Relaxed structures: amorphous SiO2/HfO2 with an oxide layer of 75% Dy and 25% In

Each slab has the added oxide between SiO2 below and HfO2 above. Learned potentials melted, quenched and relaxed it. DFT then relaxed only its middle, for up to 12 steps.

A slab (Dy6Hf24In2O108Si24), relaxed in r2SCAN:
164
Lattice="10.5 0 0 0 10.5 0 0 0 29" pbc="T T F"
O 0.076 7.246 5.034
O 2.615 6.814 5.21
O 3.907 4.44 5.614
O 7.717 6.801 5.563
O 5.443 2.107 5.7
O 1.752 9.341 5.676
O 6.523 4.466 5.751
Si 1.427 7.761 5.785
O 3.986 0.092 5.86
O 5.176 6.732 5.852
Si 3.738 6.014 6.042
Si 9.23 7.217 5.963
O 6.92 10.473 6.046
O 9.103 8.836 6.149
Si 5.208 3.607 6.177
Si 6.545 5.991 6.319
Si 5.449 0.635 6.38
Si 2.524 10.424 6.607
O 1.488 1.186 6.833
Si 8.323 10.082 6.816
O 9.348 0.839 7.018
O 10.342 3.313 7.047
O 9.539 5.99 7.007
O 1.266 7.563 7.402
Si 0.108 1.765 7.528
O 3.376 6.123 7.627
O 5.057 3.62 7.794
Si 10.142 4.735 7.828
O 5.37 0.556 7.999
O 6.45 5.825 7.97
O 2.964 9.984 8.126
O 7.96 9.428 8.243
O 1.083 5.178 8.438
Si 2.001 6.512 8.398
Si 5.653 4.68 8.857
Si 4.172 0.146 9.005
O 9.137 4.344 9.057
O 0.301 1.64 9.156
O 10.208 8.93 9.616
Si 8.582 9.146 9.697
O 6.708 3.913 9.768
O 2.033 7.381 9.758
O 4.872 9.428 9.814
O 3.964 1.455 9.888
O 4.627 5.334 10.004
Si 8.195 4.014 10.335
O 8.043 7.795 10.468
Si 0.751 8.044 10.528
O 8.11 10.478 10.479
Si 0.566 1.938 10.751
O 10.393 6.691 10.945
O 0.429 3.491 11.034
O 8.232 2.597 11.146
O 1.934 1.34 11.387
Si 3.532 1.34 11.425
O 8.39 5.226 11.427
Si 4.833 9.019 11.356
Si 4.149 5.891 11.495
Si 8.823 6.809 11.525
O 4.245 7.551 11.496
Si 8.514 1.07 11.58
O 10.113 1.021 11.723
O 1.121 8.894 11.808
O 2.635 5.497 11.928
O 3.799 10.238 11.918
O 6.159 9.287 12.193
O 4.139 2.423 12.383
Dy 0.691 4.963 12.463
O 5.035 5.463 12.785
O 7.938 0.546 13.009
O 9.03 7.269 13.023
In 2.292 9.593 13.272
Si 6.68 10.074 13.533
In 2.938 2.613 14.012
O 1.032 3.406 13.978
O 5.575 0.435 14.264
Dy 9.572 9.113 14.328
O 3.708 8.371 14.463
O 7.37 8.962 14.466
O 2.528 0.667 14.616
O 1.148 8.288 14.566
Hf 4.417 5.624 14.673
O 3.71 3.916 15.354
Si 2.449 7.871 15.447
Dy 10.392 2.462 15.609
O 6.011 5.819 15.629
O 9.693 0.367 15.736
O 2.699 6.313 15.701
Dy 4.312 10.236 15.812
O 9.318 4.228 15.99
Dy 7.276 7.474 16.176
O 9.318 8.338 16.278
O 2.618 8.888 16.701
O 5.779 8.929 16.765
O 0.66 3.148 17.539
Dy 2.637 4.412 17.617
Hf 9.515 9.91 17.57
O 4.548 3.074 17.811
O 0.77 0.613 17.938
Hf 9.511 4.547 17.878
O 7.694 5.921 17.923
O 7.786 0.596 17.995
O 7.727 3.323 17.989
O 4.423 5.744 18.001
O 0.738 5.76 17.973
O 4.221 0.257 18.073
Hf 6.035 4.357 18.312
O 8.023 8.641 18.496
Hf 2.213 9.793 18.491
Hf 6.253 9.795 18.499
O 0.401 8.708 18.666
O 2.527 3.005 19.424
Hf 4.266 1.913 19.482
Hf 0.726 2.015 19.476
Hf 0.897 6.948 19.529
O 2.744 8.165 19.476
Hf 7.884 1.98 19.555
O 9.606 3.24 19.61
Hf 4.249 6.864 19.615
Hf 7.66 7.03 19.601
O 5.812 8.194 19.615
O 6.005 3.067 19.857
O 6.035 0.587 20.049
O 9.535 0.673 20.009
O 2.536 5.731 20.046
O 6.077 5.696 20.028
O 9.502 6.148 19.975
O 2.484 0.551 20.055
O 7.779 1.747 21.702
O 0.782 1.752 21.705
O 4.273 1.751 21.704
O 0.785 6.999 21.686
O 4.268 7 21.687
O 7.779 6.993 21.683
O 0.78 4.47 21.897
O 4.28 4.471 21.898
O 7.78 4.465 21.888
O 0.783 9.724 21.887
O 4.279 9.724 21.887
O 7.78 9.72 21.881
Hf 2.53 0.343 22.185
Hf 6.031 0.337 22.18
Hf 9.532 0.337 22.18
Hf 2.53 5.587 22.176
Hf 6.031 5.581 22.171
Hf 9.53 5.581 22.171
Hf 0.78 3 23.292
Hf 4.28 3.001 23.291
Hf 7.78 2.998 23.288
Hf 0.782 8.247 23.272
Hf 4.279 8.249 23.273
Hf 7.781 8.246 23.267
O 9.531 6.95 23.639
O 6.029 6.953 23.638
O 2.529 1.705 23.667
O 6.03 1.702 23.657
O 9.53 1.7 23.66
O 2.53 4.149 23.71
O 6.033 4.147 23.71
O 9.527 4.145 23.709
O 2.529 6.954 23.651
O 2.53 9.397 23.704
O 6.032 9.393 23.699
O 9.529 9.39 23.697

A slab (Dy6Hf24In2O108Si24), relaxed in r2SCAN:
164
Lattice="10.5 0 0 0 10.5 0 0 0 29" pbc="T T F"
O 3.533 9.895 5.249
O 1.272 0.677 5.338
O 3.287 2.171 5.305
O 3.229 7.18 5.599
O 9.991 2.781 5.692
O 2.45 4.68 5.816
Si 2.821 0.724 5.852
O 9.232 0.253 6.041
O 5.011 3.895 5.993
Si 0.002 1.269 6.099
O 7.404 2.807 6.149
Si 3.462 3.5 6.212
Si 3.416 8.642 6.28
Si 2.376 6.126 6.51
Si 8.826 3.444 6.62
O 8.62 5.064 6.719
O 0.836 6.633 6.672
Si 6.089 3.212 6.996
O 1.993 8.897 7.076
O 4.726 8.61 7.213
O 7.237 9.408 7.167
Si 8.752 9.887 7.341
O 6.768 6.92 7.412
O 3.221 0.674 7.458
O 9.786 8.64 7.513
Si 0.744 7.982 7.602
O 0.48 1.343 7.659
O 5.498 1.942 7.818
O 3.233 3.182 7.811
Si 7.53 5.58 7.835
Si 6.188 8.374 7.831
O 6.457 4.384 8.047
O 3.021 6.167 8.025
O 9.069 2.975 8.162
Si 3.953 1.817 8.36
O 8.807 0.345 8.66
Si 9.789 1.639 8.719
O 1.104 7.544 9.129
Si 2.029 6.197 9.314
O 1.077 4.911 9.353
O 8.168 5.863 9.357
O 6.019 8.565 9.385
O 3.871 1.562 9.968
O 10.275 1.837 10.237
In 9.967 5.14 10.514
O 5.766 5.702 10.457
O 3.094 6.274 10.534
Si 7.288 6.106 10.826
Si 6.34 8.847 10.942
O 7.1 10.273 10.986
O 4.069 3.834 11.123
Si 4.324 5.413 11.109
O 7.361 7.624 11.319
Si 4.339 2.266 11.374
O 10.472 6.816 11.594
O 5.881 1.966 11.704
Si 10.016 2.134 11.836
O 8.133 5.17 11.803
O 5.026 8.812 11.824
O 10.297 3.72 12.003
Si 7.057 0.909 12.12
O 8.441 1.775 12.193
O 4.332 5.973 12.624
Si 0.143 8.103 12.57
O 1.682 8.744 12.63
O 9.549 9.25 12.678
O 3.527 1.849 12.77
O 0.331 1.255 12.896
Dy 3.641 8.053 13.217
O 6.929 0.225 13.577
Dy 9.576 5.24 13.663
Dy 1.964 0.22 13.902
O 0.034 7.192 13.983
O 3.418 4.076 14.19
O 5.955 4.977 14.239
Si 4.428 5.346 14.154
Dy 9.148 0.17 14.32
Si 3.798 2.527 14.318
O 3.902 9.71 14.528
O 10.431 3.549 14.75
O 5.308 2.252 14.805
O 3.74 6.507 15.017
O 0.595 9.737 15.151
O 2.81 1.779 15.336
In 7.041 3.641 15.258
Dy 5.643 0.176 15.388
O 8.373 5.365 15.533
O 8.085 1.914 15.62
O 8.661 8.993 15.741
Hf 10.473 7.958 15.8
O 0.69 5.751 16.016
Si 0.297 4.185 16.145
O 1.558 3.632 17.053
Dy 2.875 5.789 17.154
O 1.536 7.857 17.181
O 6.891 0.254 17.317
O 4.285 0.367 17.333
O 4.162 3.812 17.347
O 6.988 3.847 17.369
O 9.639 3.891 17.356
O 6.982 7.376 17.434
O 1.744 0.395 17.509
O 9.503 7.358 17.547
O 4.151 7.607 17.523
O 9.44 0.378 17.596
Hf 2.916 2.109 17.618
Hf 8.124 5.676 17.645
Hf 8.164 1.999 17.711
Hf 8.139 9.096 17.787
Hf 2.91 9.234 17.87
Hf 5.455 3.909 18.916
O 1.436 5.665 18.925
Hf 0.351 0.431 19.018
Hf 5.555 0.37 18.997
Hf 5.53 7.326 18.958
O 6.676 2.089 19.113
Hf 0.367 3.925 19.065
O 6.682 5.577 19.113
Hf 0.377 7.396 19.055
O 1.497 2.233 19.174
O 6.647 9.128 19.234
O 1.475 9.137 19.346
O 4.133 2.096 19.356
O 9.434 2.222 19.407
O 4.196 5.626 19.375
O 9.397 5.593 19.405
O 9.422 9.101 19.438
O 4.13 9.265 19.475
O 0.044 0.391 21.103
O 5.292 0.4 21.089
O 0.045 3.892 21.106
O 5.293 3.898 21.09
O 0.045 7.394 21.106
O 5.294 7.399 21.086
O 2.765 0.394 21.284
O 8.017 0.404 21.296
O 2.768 3.898 21.288
O 8.019 3.9 21.294
O 2.765 7.397 21.283
O 8.021 7.402 21.295
Hf 3.885 2.147 21.57
Hf 9.136 2.15 21.59
Hf 3.884 5.649 21.57
Hf 9.136 5.65 21.59
Hf 3.883 9.147 21.568
Hf 9.135 9.153 21.589
Hf 1.303 0.393 22.683
Hf 6.544 0.402 22.678
Hf 1.305 3.894 22.685
Hf 6.546 3.901 22.677
Hf 1.304 7.395 22.685
Hf 6.546 7.402 22.674
O 5.254 2.154 23.046
O 5.253 5.654 23.044
O 5.253 9.152 23.042
O 0.013 2.144 23.059
O 2.455 2.144 23.102
O 7.696 2.154 23.112
O 0.008 5.643 23.063
O 2.451 5.649 23.102
O 7.693 5.652 23.107
O 2.452 9.142 23.102
O 0.008 9.151 23.062
O 7.693 9.153 23.108

A slab (Dy6Hf24In2O108Si24), relaxed in r2SCAN:
164
Lattice="10.5 0 0 0 10.5 0 0 0 29" pbc="T T F"
O 6.418 1.572 5.331
O 4.098 6.416 5.332
O 6.151 4.342 5.357
O 1.29 6.825 5.376
O 8.534 3.008 5.504
O 9.166 7.465 5.476
O 7.341 9.453 5.638
O 0.769 2.7 5.903
Si 6.956 3.012 5.9
O 6.619 6.899 5.908
O 4.811 10.078 5.896
O 10.021 4.987 5.966
Si 5.498 5.743 5.964
Si 6.309 0.128 6.09
Si 10.364 6.546 6.106
Si 2.75 7.057 6.071
Si 7.791 7.989 6.191
Si 9.867 3.431 6.311
O 2.774 8.665 6.302
O 2.642 0.963 6.361
Si 3.431 10.082 6.725
Si 2.055 2.389 6.859
O 3.116 3.634 6.88
O 6.863 2.955 7.534
O 5.06 5.32 7.471
O 2.64 6.227 7.465
O 6.517 0.387 7.675
O 10.346 6.828 7.717
Si 3.524 4.917 7.824
O 8.091 8.083 7.798
O 9.66 3.035 7.886
O 3.594 10.123 8.331
O 1.585 2.335 8.417
Si 6.589 1.735 8.561
Si 9.029 7.041 8.638
O 8.13 5.674 8.811
Si 9.379 2.447 9.331
O 5.24 2.103 9.373
O 3.679 4.476 9.368
O 7.936 1.678 9.463
Si 3.537 9.667 9.86
O 2.707 8.251 10.042
Si 4.772 3.512 10.073
O 9.508 7.495 10.13
O 6.241 4.336 10.229
Si 7.744 4.87 10.155
O 10.319 1.518 10.269
O 9.059 3.827 10.32
O 4.986 9.45 10.586
O 7.287 8.418 10.789
O 2.827 0.207 10.896
O 8.059 5.847 11.447
Si 8.447 7.47 11.388
O 4.126 3.213 11.498
Si 2.43 7.537 11.465
Si 6.168 9.201 11.636
In 0.068 4.833 11.7
O 1.162 6.581 11.707
Si 10.486 1.613 11.857
O 3.796 6.833 11.976
O 6.718 0.066 12.311
O 0.557 3.015 12.348
Si 2.422 10.399 12.422
O 7.096 2.779 12.467
O 9.128 1.147 12.619
O 2.074 8.767 12.559
O 0.949 0.546 12.659
Si 7.552 1.325 12.911
O 8.865 7.894 12.86
O 5.879 8.168 12.893
In 5.324 3.596 13.004
Si 4.74 7.043 13.284
O 3.341 0.398 13.62
O 10.176 5.394 13.645
O 5.28 5.572 13.716
Dy 0.303 7.633 13.961
O 3.943 7.734 14.481
O 7.44 1.224 14.553
O 4.792 2.878 14.845
O 9.904 9.449 14.847
Dy 0.304 0.913 15.011
Dy 7.888 8.491 15.121
O 9.446 2.672 15.255
Hf 9.258 4.897 15.257
Hf 3.854 1.212 15.426
O 7.369 3.921 15.516
Si 7.893 2.354 15.635
O 2.008 2.279 15.667
O 9.25 6.827 15.708
O 1.527 7.205 15.726
O 5.434 10.47 15.693
O 6.545 6.824 15.851
Dy 5.323 4.849 15.954
Hf 3.131 8.186 16.195
O 2.191 10.134 16.246
O 0.051 4.69 16.723
O 7.532 1.764 17.122
O 4.101 6.551 17.073
Hf 1.735 3.598 17.181
O 3.675 4.006 17.186
O 10.233 1.076 17.271
O 7.319 8.976 17.252
O 4.385 1.403 17.49
Hf 6.021 0.149 17.615
O 4.696 8.965 17.647
Dy 0.472 6.724 17.67
Hf 5.997 7.316 17.672
O 10.016 8.756 17.749
Hf 0.944 10.127 18.002
O 6.087 5.241 18.123
O 2.097 8.234 18.164
O 1.948 5.278 18.561
O 1.749 2.367 18.669
Hf 8.98 1.544 18.833
Hf 3.898 5.213 18.893
O 7.541 0.145 19.138
Hf 8.6 8.801 19.158
Hf 3.509 1.725 19.269
O 7.232 7.354 19.278
Hf 3.583 8.881 19.349
O 9.218 3.423 19.364
Dy 8.041 5.29 19.358
O 2.324 10.473 19.418
O 9.749 6.89 19.6
O 4.853 0.029 19.681
O 4.536 3.446 19.743
O 4.548 7.049 19.668
O 10.079 10.487 19.681
O 3.496 1.733 21.357
O 8.746 1.733 21.359
O 3.496 5.235 21.357
O 8.746 5.234 21.359
O 3.497 8.733 21.356
O 8.747 8.731 21.358
O 0.774 1.73 21.559
O 6.025 1.732 21.555
O 0.774 5.23 21.557
O 6.025 5.231 21.553
O 0.775 8.73 21.556
O 6.024 8.733 21.553
Hf 4.913 3.483 21.84
Hf 10.162 3.479 21.845
Hf 4.912 6.982 21.839
Hf 10.162 6.979 21.844
Hf 4.914 10.483 21.841
Hf 10.164 10.478 21.844
Hf 2.25 1.73 22.944
Hf 7.499 1.731 22.944
Hf 2.25 5.229 22.944
Hf 7.499 5.231 22.944
Hf 2.251 8.729 22.943
Hf 7.498 8.731 22.943
O 3.545 3.482 23.312
O 8.795 3.483 23.318
O 3.546 6.982 23.315
O 8.795 6.982 23.318
O 3.547 10.482 23.313
O 8.796 10.48 23.316
O 1.104 3.48 23.372
O 6.354 3.483 23.367
O 1.106 6.98 23.369
O 6.354 6.982 23.366
O 1.105 10.479 23.369
O 6.354 10.482 23.366

A slab (Dy6Hf24In2O108Si24), relaxed in r2SCAN:
164
Lattice="10.5 0 0 0 10.5 0 0 0 29" pbc="T T F"
O 2.559 4.74 5.122
O 4.433 6.752 5.135
O 5.259 4.156 5.191
O 10.474 4.151 5.458
Si 4.066 5.213 5.569
O 2.59 8.597 5.568
O 5.133 9.379 5.631
O 5.955 1.586 5.676
O 10.284 9.016 5.846
O 7.864 3.404 5.869
Si 4.122 8.143 5.974
Si 6.244 3.152 6.056
Si 1.242 4.993 6.073
O 0.971 6.608 6.104
O 7.634 10.082 6.133
Si 6.064 0.06 6.29
Si 1.165 8.214 6.276
Si 9.262 3.897 6.533
Si 8.955 9.348 6.772
O 3.843 5.244 7.168
O 9.126 5.378 7.175
O 8.441 7.936 7.346
O 5.896 3.523 7.601
O 1.379 4.453 7.625
O 4.256 7.725 7.573
O 9.848 2.943 7.748
O 5.434 0.229 7.789
O 1.408 8.662 7.809
O 6.817 6.023 7.949
Si 8.358 6.497 8.025
O 9.446 10.3 7.986
Si 3.867 6.323 8.362
Si 0.545 3.571 8.722
Si 6.134 4.733 8.663
O 0.253 6.729 9.031
Si 1.405 7.808 9.145
Si 5.614 0.667 9.307
O 1.729 2.502 9.292
O 4.829 5.481 9.324
Si 8.733 0.102 9.443
O 2.715 6.884 9.368
O 7.274 0.821 9.485
O 4.567 1.924 9.542
O 8.523 6.282 9.649
O 6.784 4.159 10.039
O 10.417 4.363 9.982
Si 3.047 2.088 10.22
O 5.105 9.917 10.194
Si 9.989 5.936 10.251
O 8.831 9.169 10.297
O 9.971 0.719 10.392
O 1.037 8.814 10.384
O 2.927 0.631 10.974
Si 10.252 9.676 10.976
O 3.141 3.298 11.286
Si 4.031 9.957 11.414
Si 6.39 4.376 11.603
O 10.387 6.459 11.7
O 3.3 8.618 11.849
O 4.962 5.107 11.957
O 6.201 2.847 12.188
Si 3.55 4.432 12.355
O 7.512 5.197 12.433
O 2.299 5.517 12.49
Dy 1.551 7.705 12.561
O 0.013 9.579 12.555
O 5.084 10.261 12.674
O 7.996 1.534 13.571
O 3.129 0.974 13.656
Si 6.681 2.379 13.661
O 1.051 2.394 13.818
In 1.103 4.472 13.848
Dy 9.891 0.795 13.921
O 3.529 3.85 13.865
Si 4.527 0.304 14.07
O 9.558 4.248 14.324
Hf 7.96 5.412 14.348
O 5.522 1.54 14.537
O 6.65 3.749 14.592
Si 2.098 1.567 14.735
O 2.104 7.548 14.76
O 6.598 6.887 15.07
O 9.467 6.959 15.091
O 4.212 9.773 15.285
O 1.348 0.291 15.436
O 9.218 9.925 15.504
Dy 4.641 7.576 15.636
Dy 4.654 3.547 15.677
O 10.025 1.984 15.947
O 0.891 5.032 15.918
In 8.02 8.296 15.892
O 2.944 2.212 15.974
O 3.869 5.558 16.13
Hf 0.775 7.161 16.086
Hf 9.831 3.836 16.45
O 8.054 4.819 16.5
O 6.475 9.471 16.63
Dy 3.14 0.203 17.131
Hf 10.175 0.24 17.063
O 0.733 8.892 17.297
O 8.295 1.683 17.748
O 5.046 1.381 17.78
O 1.805 6.606 17.783
O 5.117 6.995 17.845
O 8.171 7.246 17.772
Hf 6.864 0.252 18.034
O 5.261 4.229 18.011
Hf 6.921 5.627 18.008
O 1.344 1.035 18.068
Hf 3.466 5.567 18.098
O 10.355 3.556 18.442
O 8.843 9.817 18.404
O 3.548 9.184 18.679
O 2.935 3.8 18.909
O 7.686 4.352 19.181
Hf 4.824 2.631 19.323
Dy 1.548 8.16 19.297
Hf 1.403 2.473 19.381
Hf 8.571 2.664 19.447
Hf 8.385 8.192 19.517
O 6.534 9.38 19.477
Hf 4.979 8.127 19.563
O 6.674 1.718 19.846
O 3.246 1.516 19.901
O 3.357 6.748 19.878
O 6.719 6.805 19.879
O 10.129 7.325 19.909
O 10.187 1.541 20.004
O 1.457 4.998 21.512
O 4.959 4.998 21.512
O 8.46 4.997 21.511
O 1.459 10.246 21.514
O 4.957 10.247 21.514
O 8.46 10.247 21.514
O 1.459 2.272 21.706
O 4.959 2.273 21.708
O 8.456 2.273 21.706
O 1.458 7.524 21.704
O 4.958 7.524 21.707
O 8.458 7.523 21.706
Hf 3.208 1.157 21.997
Hf 6.707 1.158 21.997
Hf 10.207 1.158 21.995
Hf 3.207 6.409 21.994
Hf 6.707 6.409 21.995
Hf 10.207 6.408 21.994
Hf 1.459 3.744 23.095
Hf 4.959 3.744 23.095
Hf 8.458 3.745 23.095
Hf 1.458 8.994 23.096
Hf 4.959 8.994 23.097
Hf 8.459 8.994 23.097
O 3.208 2.597 23.521
O 6.707 2.596 23.524
O 10.207 2.597 23.518
O 3.207 5.038 23.469
O 6.71 5.037 23.468
O 10.207 5.038 23.469
O 3.207 7.846 23.52
O 6.709 7.846 23.522
O 10.209 7.846 23.52
O 3.208 10.288 23.472
O 6.708 10.287 23.471
O 10.209 10.288 23.471

A slab (Dy6Hf24In2O108Si24), relaxed in r2SCAN:
164
Lattice="10.5 0 0 0 10.5 0 0 0 29" pbc="T T F"
O 8.712 0.802 5.192
O 0.924 1.578 5.306
O 3.072 6.178 5.347
O 3.571 0.845 5.359
O 9.361 3.34 5.434
O 2.744 3.464 5.447
O 8.337 8.736 5.633
O 6.132 10.405 5.59
Si 9.87 1.815 5.771
O 0.664 5.128 5.755
O 8.807 6.131 5.843
O 4.128 8.732 5.817
Si 2.43 1.911 5.875
Si 7.721 10.218 5.935
Si 2.249 4.91 5.996
Si 4.583 10.281 6.116
Si 9.651 4.77 6.177
Si 3.612 7.319 6.404
Si 8.448 7.494 6.673
O 4.711 6.505 7.282
O 9.931 1.533 7.375
O 7.008 7.413 7.367
O 2.352 7.602 7.413
O 2.51 1.845 7.503
O 7.852 10.403 7.548
O 2.392 4.998 7.621
O 4.439 0.126 7.719
O 9.295 4.494 7.75
O 7.606 2.42 8.044
O 9.434 7.773 7.951
O 6.715 4.896 8.132
Si 6.062 6.389 8.142
Si 8.604 1.15 8.228
Si 3.667 1.329 8.521
Si 7.96 3.932 8.502
Si 2.115 6.365 8.452
O 4.771 2.489 8.897
O 0.673 6.438 9.176
Si 9.977 7.506 9.423
O 9.138 0.822 9.728
O 3.117 6.807 9.672
O 6.119 6.895 9.674
O 3.013 0.691 9.863
O 10.361 8.974 9.994
O 8.254 3.872 10.094
O 4.774 4.813 10.092
Si 4.738 3.233 10.331
O 8.947 6.89 10.494
Si 9.887 10.32 10.774
Si 5.582 5.981 10.886
O 6.075 2.672 11.04
Si 2.506 0.014 11.24
Si 3.149 7.317 11.223
O 3.471 3.018 11.287
O 2.977 8.971 11.316
O 0.888 0.223 11.421
Si 7.339 3.654 11.406
O 6.63 5.103 11.788
O 4.672 6.955 11.778
O 2.174 6.47 12.102
Si 8.982 6.764 12.125
O 8.99 10.221 12.105
O 9.185 5.193 12.495
O 3.113 0.851 12.572
Si 2.927 2.543 12.736
O 7.886 2.866 12.688
O 7.669 7.394 12.793
O 10.269 7.47 12.809
O 1.495 3.136 13.004
Dy 0.858 5.239 13.18
Dy 7.363 0.815 13.538
O 5.989 9.532 13.591
Dy 0.063 9.396 13.688
O 3.93 3.115 13.958
O 2.207 9.169 14.154
Dy 8.1 4.371 14.342
Hf 6.58 7.717 14.389
Hf 4.111 9.71 14.486
O 4.558 7.664 14.645
O 9.128 0.245 14.751
O 5.261 1.064 14.8
O 6.459 5.718 14.874
O 10.074 4.804 14.968
O 2.102 5.745 15.096
Si 4.267 2.215 15.333
O 7.954 2.381 15.28
Dy 4.317 5.492 15.359
O 2.917 1.401 15.733
O 10.479 8.555 15.756
Si 9.079 1.42 15.906
In 1.99 7.812 15.859
O 7.576 8.402 15.96
O 0.039 2.072 16.172
O 4.716 3.351 16.425
O 3.659 9.249 16.415
Hf 0.699 4.733 16.54
Hf 9.04 8.996 17.095
O 8.611 0.557 17.22
O 3.992 6.457 17.243
Hf 1.624 1.489 17.292
O 0.981 6.601 17.327
O 2.016 3.497 17.577
O 5.937 0.293 17.673
O 9.702 4.315 17.699
O 0.719 10.213 17.826
Hf 4.471 9.69 18.139
O 7.215 2.868 18.175
O 9.031 7.285 18.341
O 3.169 0.618 18.479
In 5.261 3.22 18.53
Hf 7.417 0.848 18.984
O 7.867 9.344 19.037
Hf 3.824 6.697 19.137
Hf 8.602 3.84 19.248
Hf 0.375 6.86 19.194
O 2.846 8.568 19.173
O 7.318 5.467 19.478
O 5.441 8.111 19.469
O 1.252 1.7 19.575
O 2.083 5.86 19.559
Hf 1.589 10.176 19.61
O 9.006 1.884 19.743
O 4.543 4.856 19.704
Hf 7.464 7.388 19.682
Dy 2.034 3.717 19.78
O 5.497 1.667 19.925
O 10.189 5.137 20.009
O 0.164 8.704 19.999
O 3.479 3.458 21.531
O 8.733 3.476 21.53
O 3.484 6.947 21.537
O 8.736 6.975 21.529
O 3.478 10.47 21.54
O 8.731 10.464 21.538
O 0.756 3.469 21.732
O 6.008 3.467 21.718
O 0.763 6.97 21.729
O 6.009 6.963 21.72
O 0.757 10.466 21.745
O 6.003 10.468 21.734
Hf 4.887 1.718 22.021
Hf 10.144 1.719 22.023
Hf 4.888 5.213 22.015
Hf 10.143 5.221 22.016
Hf 4.895 8.712 22.018
Hf 10.143 8.716 22.028
Hf 2.228 3.465 23.12
Hf 7.472 3.471 23.111
Hf 2.227 6.961 23.122
Hf 7.477 6.966 23.111
Hf 2.228 10.465 23.128
Hf 7.475 10.468 23.119
O 3.518 1.718 23.497
O 6.325 1.724 23.544
O 8.764 1.725 23.485
O 1.074 5.219 23.549
O 3.517 5.204 23.491
O 6.322 5.218 23.54
O 8.764 5.225 23.482
O 3.519 8.708 23.485
O 6.328 8.714 23.543
O 8.767 8.717 23.494
O 1.077 1.719 23.553
O 1.079 8.711 23.558

A slab (Dy6Hf24In2O108Si24), relaxed in r2SCAN:
164
Lattice="10.5 0 0 0 10.5 0 0 0 29" pbc="T T F"
O 4.519 5.859 5.112
O 4.384 8.617 5.214
O 6.736 7.377 5.251
O 4.951 3.143 5.447
O 5.227 0.574 5.649
O 8.844 5.83 5.59
Si 5.155 7.275 5.635
O 8.979 3.137 5.788
O 2.621 10.382 5.901
O 0.638 4.596 6.046
Si 4.517 4.554 6.103
Si 4.161 9.939 6.121
Si 8.043 7.101 6.186
O 9.036 8.365 6.248
O 8.569 0.456 6.295
Si 9.541 4.578 6.305
O 1.422 2.11 6.356
Si 5.426 1.963 6.464
Si 8.461 1.982 6.81
O 3.075 4.313 6.797
Si 1.598 0.597 6.937
Si 1.624 3.633 6.91
O 6.899 2.22 7.029
Si 9.264 9.726 7.085
O 0.322 10.137 7.129
O 5.689 4.797 7.21
O 5.017 7.252 7.262
O 7.51 6.721 7.684
O 4.508 1.939 7.818
O 4.37 9.854 7.76
O 9.303 4.631 7.939
Si 6.006 6.187 7.983
O 9.339 2.092 8.192
O 2.257 0.732 8.415
O 1.1 3.578 8.463
Si 3.866 0.668 8.601
O 8.564 9.489 8.552
Si 10.008 3.449 8.824
O 6.18 5.859 9.565
Dy 8.638 5.976 9.72
O 4.305 0.63 10.099
O 9.579 7.701 10.098
Si 8.964 9.208 10.143
O 9.637 4.007 10.273
O 10.222 10.178 10.515
O 7.728 9.445 11.107
Si 6.15 5.455 11.238
O 5.758 3.932 11.514
O 7.71 5.637 11.631
Si 4.333 0.976 11.665
O 2.042 9.487 11.652
O 5.119 6.5 11.831
Si 0.556 10.109 11.892
O 5.876 1.415 11.968
O 3.147 2.024 12.006
O 0.676 1.151 12.364
O 4.333 10.076 12.477
Si 6.309 2.852 12.653
O 0.971 3.713 12.709
Si 1.717 2.316 12.803
O 7.897 2.853 12.822
Dy 9.369 4.34 12.801
Si 3.007 9.23 12.933
O 10.467 9.136 13.019
Dy 7.061 9.904 13.14
O 3.291 7.662 13.186
Si 4.818 7.117 13.319
O 5.792 8.308 13.681
O 8.31 8.015 13.784
O 5.48 2.935 14.001
O 2.461 9.892 14.276
O 2.074 2.023 14.374
Si 9.557 8.886 14.365
O 5.179 6.038 14.466
O 8.929 5.433 14.642
O 8.822 10.356 14.57
In 7.239 6.653 15.019
O 5.818 0.207 15.065
Si 2.22 0.607 15.306
O 10.319 8.126 15.568
Hf 5.342 2.188 15.845
O 0.811 0.461 16.024
O 4.062 3.867 16.05
Dy 9.336 1.418 16.078
O 7.36 2.57 16.125
Si 5.58 9.443 16.065
O 3.499 1.114 16.154
O 0.099 3.427 16.155
O 4.226 8.545 16.206
O 6.935 8.484 16.195
In 2.167 3.279 16.253
Dy 10.231 6.001 16.305
Dy 4.489 5.903 16.629
O 6.54 5.283 16.785
O 1.498 5.146 17.541
O 5.646 10.112 17.612
O 9.041 10.169 17.82
O 5.609 2.533 17.941
Hf 7.346 3.676 17.912
O 9.133 4.925 17.914
O 2.062 7.646 17.928
O 9.117 7.536 17.957
O 1.838 2.428 18.134
O 9.068 2.363 18.122
O 5.551 7.579 18.211
O 2.088 10.092 18.152
Hf 3.761 8.923 18.31
Hf 7.376 8.858 18.277
Hf 0.338 9.05 18.279
Hf 0.227 3.633 18.464
O 3.934 5.405 18.859
Hf 2.063 6.275 19.392
O 7.179 5.129 19.508
Hf 8.963 0.99 19.624
Hf 2.158 1.099 19.582
Hf 5.508 1.294 19.556
Hf 9.031 6.256 19.56
O 3.994 10.413 19.648
O 7.209 10.386 19.633
Hf 5.544 6.271 19.669
O 0.231 10.415 19.743
O 0.329 5.16 19.839
O 0.306 7.714 19.906
O 7.296 2.442 19.997
O 3.693 7.678 20.024
O 7.404 7.668 19.997
O 0.238 2.405 20.104
O 3.804 2.361 20.108
O 2.046 1.273 21.697
O 5.538 1.27 21.698
O 9.033 1.27 21.698
O 2.042 6.529 21.672
O 5.536 6.524 21.676
O 9.034 6.525 21.673
O 2.042 3.799 21.882
O 5.538 3.797 21.892
O 9.039 3.796 21.887
O 2.045 9.056 21.87
O 5.547 9.054 21.873
O 9.043 9.054 21.871
Hf 0.291 2.684 22.179
Hf 3.79 2.681 22.184
Hf 7.287 2.683 22.185
Hf 0.293 7.939 22.15
Hf 3.794 7.936 22.152
Hf 7.293 7.936 22.154
Hf 2.046 0.015 23.274
Hf 5.545 0.015 23.277
Hf 9.043 0.014 23.276
Hf 2.042 5.277 23.261
Hf 5.538 5.277 23.268
Hf 9.04 5.277 23.263
O 0.292 1.31 23.649
O 0.289 6.569 23.622
O 3.788 6.569 23.629
O 7.287 6.569 23.631
O 3.792 1.309 23.658
O 7.287 1.311 23.659
O 0.292 4.129 23.697
O 3.787 4.127 23.704
O 7.29 4.13 23.702
O 0.294 9.367 23.688
O 3.796 9.365 23.688
O 7.297 9.366 23.693
